Relaxed structures: Pm-3m SrTiO3(110) on F-43m CuBr(110)

1 cell of SrTiO3(110) on 1 of CuBr(110), with [001] along [1-10]; the film is strained by +1.9% and +1.9% in the plane and −1.0% along its normal. The learned potential PET-MAD placed the film on the substrate, for up to three pairs of terminations. DFT then relaxed up to 6 Å on each side of the interface, with the rest of the substrate held and the rest of the film rigid, and the same atoms of each slab alone.

The interface (12 Br, 12 Cu, 21 O, 7 Sr and 7 Ti atoms), relaxed in r2SCAN+rVV10:
59
Lattice="3.9765 0 0 0 5.6236 0 0 0 56" pbc="T T F"
Br 0.022 3.847 6.909
Cu 2.013 3.304 8.174
Cu 0.018 5.019 8.952
Br 2.004 1.003 9.053
Cu 1.993 2.685 10.733
Br 0.005 4.041 11.156
Cu 0 0 12.987
Br 1.988 1.406 12.987
Cu 1.988 2.812 14.975
Br 0 4.218 14.975
Cu 0 0 16.963
Br 1.988 1.406 16.963
Cu 1.988 2.812 18.952
Br 0 4.218 18.952
Cu 0 0 20.94
Br 1.988 1.406 20.94
Cu 1.988 2.812 22.928
Br 0 4.218 22.928
Br 1.954 1.383 24.895
Cu 3.944 5.607 24.943
Cu 1.905 2.776 26.899
Br 3.894 4.177 26.905
Br 1.864 1.292 28.817
Cu 3.94 5.383 29.069
O 3.652 4.218 30.558
Sr 1.629 2.892 31.529
Ti 3.562 5.517 31.831
O 1.671 0.085 31.879
O 3.653 1.739 32.725
O 3.636 4.406 33.263
Ti 3.556 2.707 34.349
O 1.673 2.755 34.391
Sr 1.619 5.499 34.484
O 3.636 1.258 35.638
O 3.642 4.08 35.83
Sr 1.639 2.714 37.111
O 1.639 5.526 37.111
Ti 3.628 5.526 37.111
O 3.628 1.308 38.477
O 3.628 4.12 38.477
O 1.639 2.714 39.843
Ti 3.628 2.714 39.843
Sr 1.639 5.526 39.843
O 3.628 1.308 41.208
O 3.628 4.12 41.208
Sr 1.639 2.714 42.574
O 1.639 5.526 42.574
Ti 3.628 5.526 42.574
O 3.628 1.308 43.94
O 3.628 4.12 43.94
O 1.639 2.716 45.295
Ti 3.639 2.668 45.308
Sr 1.648 5.545 45.286
O 3.632 4.327 46.499
O 3.626 1.573 46.829
Sr 1.644 2.693 48.016
Ti 3.643 5.281 48.018
O 1.634 0.069 48.094
O 3.629 3.896 49.074

The strained slab of Pm-3m SrTiO3(110) alone (21 O, 7 Sr and 7 Ti atoms), relaxed in r2SCAN+rVV10:
35
Lattice="3.9765 0 0 0 5.6236 0 0 0 32" pbc="T T F"
O 3.616 3.932 6.786
O 1.632 0.087 7.779
Sr 1.623 2.707 7.803
Ti 3.613 5.315 7.84
O 3.623 1.61 8.978
O 3.621 4.377 9.383
Ti 3.566 2.673 10.517
O 1.648 2.759 10.528
Sr 1.616 5.514 10.579
O 3.622 1.272 11.818
O 3.626 4.092 11.968
Sr 1.629 2.703 13.261
O 1.629 5.514 13.261
Ti 3.617 5.514 13.261
O 3.617 1.297 14.627
O 3.617 4.109 14.627
O 1.629 2.703 15.993
Ti 3.617 2.703 15.993
Sr 1.629 5.514 15.993
O 3.617 1.297 17.358
O 3.617 4.109 17.358
Sr 1.629 2.703 18.724
O 1.629 5.514 18.724
Ti 3.617 5.514 18.724
O 3.617 1.297 20.09
O 3.617 4.109 20.09
O 1.628 2.705 21.445
Sr 1.637 5.533 21.436
Ti 3.628 2.657 21.458
O 3.621 4.316 22.649
O 3.615 1.562 22.979
O 1.623 0.058 24.244
Sr 1.633 2.682 24.166
Ti 3.632 5.27 24.168
O 3.618 3.885 25.224
